Relaxed structures from a DFT study of a free-standing (001) film of 3 cation layers cut from rutile (P42/mnm) SnO2; bare

They can include metastable forms, forms that only their symmetry keeps from distorting, and reference structures, such as a clean host or a free molecule. Many lattices were held, and may come from another functional. Learned potentials proposed many of the starting structures, and made any amorphous part.

A film (6 O and 3 Sn atoms), relaxed in r2SCAN+rVV10:
9
Lattice="4.7479 0 0 0 4.7479 0 0 0 17.4" pbc="T T F"
O 1.375 1.364 7.021
O 3.381 3.369 7.02
Sn 0.004 4.74 7.196
O 3.786 0.959 8.7
Sn 2.378 2.367 8.7
O 0.971 3.774 8.7
Sn 0.004 4.741 10.204
O 1.376 1.364 10.379
O 3.381 3.369 10.38
